Relaxed structures: AgBiOTe

Shear strain was applied to AgBiOTe between [001] and [110]. The strain is the decrease of the right angle between them, in hundredths of a radian. Indices refer to the conventional cell of the ordered crystal (P4/nmm). Only the atoms relaxed in the strained cells.

AgBiOTe (P4/nmm), relaxed in r2SCAN (our DFT code):
{"group": "P4/nmm", "origin": 2, "cell": {"a": 4.094, "c": 10.138}, "sites": [["Ag", "2a", 0.25, 0.75, 0], ["Bi", "2c", 0.25, 0.25, 0.6177], ["O", "2b", 0.25, 0.75, 0.5], ["Te", "2c", 0.25, 0.25, 0.2032]]}

AgBiOTe (P4/nmm), relaxed in AM05 (VASP):
{"group": "P4/nmm", "origin": 2, "cell": {"a": 4.065, "c": 9.97}, "sites": [["Ag", "2a", 0.25, 0.75, 0], ["Bi", "2c", 0.25, 0.25, 0.6206], ["O", "2b", 0.25, 0.75, 0.5], ["Te", "2c", 0.25, 0.25, 0.2023]]}

AgBiOTe (P4/nmm), relaxed in MS-B86bl (VASP):
{"group": "P4/nmm", "origin": 2, "cell": {"a": 4.098, "c": 10.071}, "sites": [["Ag", "2a", 0.25, 0.75, 0], ["Bi", "2c", 0.25, 0.25, 0.6209], ["O", "2b", 0.25, 0.75, 0.5], ["Te", "2c", 0.25, 0.25, 0.2008]]}

AgBiOTe (P4/nmm), relaxed in HSE06 (our DFT code):
{"group": "P4/nmm", "origin": 2, "cell": {"a": 4.091, "c": 10.075}, "sites": [["Ag", "2a", 0.25, 0.75, 0], ["Bi", "2c", 0.25, 0.25, 0.6173], ["O", "2b", 0.25, 0.75, 0.5], ["Te", "2c", 0.25, 0.25, 0.204]]}

AgBiOTe (P4/nmm), +0.75% shear strain between [001] and [110], relaxed in r2SCAN (our DFT code):
{"group": "C2/m", "cell": {"a": 5.789, "b": 5.789, "c": 10.138, "beta": 90.43}, "sites": [["Ag", "4g", 0, 0.2493, 0], ["Bi", "4i", 0.2467, 0, 0.3823], ["O", "4h", 0, 0.249, 0.5], ["Te", "4i", 0.2495, 0, 0.7968]]}

AgBiOTe (P4/nmm), +0.75% shear strain between [001] and [110], relaxed in PBEsol (our DFT code):
{"group": "C2/m", "cell": {"a": 5.746, "b": 5.746, "c": 9.959, "beta": 90.43}, "sites": [["Ag", "4g", 0, 0.2493, 0], ["Bi", "4i", 0.2482, 0, 0.3792], ["O", "4h", 0, 0.2495, 0.5], ["Te", "4i", 0.2499, 0.5, 0.2027]]}

AgBiOTe (P4/nmm), +0.75% shear strain between [001] and [110], relaxed in HSE06 (our DFT code):
{"group": "C2/m", "cell": {"a": 5.785, "b": 5.785, "c": 10.074, "beta": 90.43}, "sites": [["Ag", "4g", 0, 0.2494, 0], ["Bi", "4i", 0.2458, 0, 0.3827], ["O", "4h", 0, 0.2486, 0.5], ["Te", "4i", 0.2493, 0, 0.796]]}

AgBiOTe (P4/nmm), +1.5% shear strain between [001] and [110], relaxed in PBEsol (our DFT code):
{"group": "C2/m", "cell": {"a": 5.746, "b": 5.746, "c": 9.959, "beta": 90.86}, "sites": [["Ag", "4g", 0, 0.2486, 0], ["Bi", "4i", 0.2464, 0, 0.3792], ["O", "4h", 0, 0.249, 0.5], ["Te", "4i", 0.2499, 0.5, 0.2027]]}

AgBiOTe (P4/nmm), +1.5% shear strain between [001] and [110], relaxed in r2SCAN (our DFT code, second run):
{"group": "C2/m", "cell": {"a": 5.79, "b": 5.789, "c": 10.139, "beta": 90.86}, "sites": [["Ag", "4g", 0, 0.2486, 0], ["Bi", "4i", 0.2425, 0, 0.3822], ["O", "4h", 0, 0.2477, 0.5], ["Te", "4i", 0.2486, 0, 0.7968]]}

AgBiOTe (P4/nmm), +1.5% shear strain between [001] and [110], relaxed in HSE06 (our DFT code):
{"group": "C2/m", "cell": {"a": 5.786, "b": 5.785, "c": 10.075, "beta": 90.86}, "sites": [["Ag", "4g", 0, 0.2487, 0], ["Bi", "4i", 0.2418, 0, 0.3827], ["O", "4h", 0, 0.2473, 0.5], ["Te", "4i", 0.2486, 0, 0.7961]]}

AgBiOTe (P4/nmm), +2.25% shear strain between [001] and [110], relaxed in PBEsol (our DFT code):
{"group": "C2/m", "cell": {"a": 5.746, "b": 5.746, "c": 9.959, "beta": 91.29}, "sites": [["Ag", "4g", 0, 0.2478, 0], ["Bi", "4i", 0.2447, 0, 0.3792], ["O", "4h", 0, 0.2485, 0.5], ["Te", "4i", 0.2498, 0.5, 0.2027]]}

AgBiOTe (P4/nmm), +2.25% shear strain between [001] and [110], relaxed in AM05 (VASP):
{"group": "C2/m", "cell": {"a": 5.748, "b": 5.748, "c": 9.972, "beta": 91.29}, "sites": [["Ag", "4g", 0, 0.2479, 0], ["Bi", "4i", 0.2443, 0, 0.3794], ["O", "4h", 0, 0.2485, 0.5], ["Te", "4i", 0.2499, 0, 0.7977]]}

AgBiOTe (P4/nmm), +2.25% shear strain between [001] and [110], relaxed in r2SCAN (our DFT code, second run):
{"group": "C2/m", "cell": {"a": 5.79, "b": 5.789, "c": 10.139, "beta": 91.29}, "sites": [["Ag", "4g", 0, 0.2479, 0], ["Bi", "4i", 0.2393, 0, 0.3822], ["O", "4h", 0, 0.2467, 0.5], ["Te", "4i", 0.2482, 0, 0.7969]]}

AgBiOTe (P4/nmm), +2.25% shear strain between [001] and [110], relaxed in MS-B86bl (VASP):
{"group": "C2/m", "cell": {"a": 5.796, "b": 5.795, "c": 10.071, "beta": 91.29}, "sites": [["Ag", "4g", 0, 0.248, 0], ["Bi", "4i", 0.2411, 0, 0.3791], ["O", "4h", 0, 0.2476, 0.5], ["Te", "4i", 0.2485, 0, 0.7993]]}

AgBiOTe (P4/nmm), +2.25% shear strain between [001] and [110], relaxed in HSE06 (our DFT code):
{"group": "C2/m", "cell": {"a": 5.786, "b": 5.785, "c": 10.075, "beta": 91.29}, "sites": [["Ag", "4g", 0, 0.2481, 0], ["Bi", "4i", 0.2381, 0, 0.3827], ["O", "4h", 0, 0.2461, 0.5], ["Te", "4i", 0.248, 0, 0.7962]]}
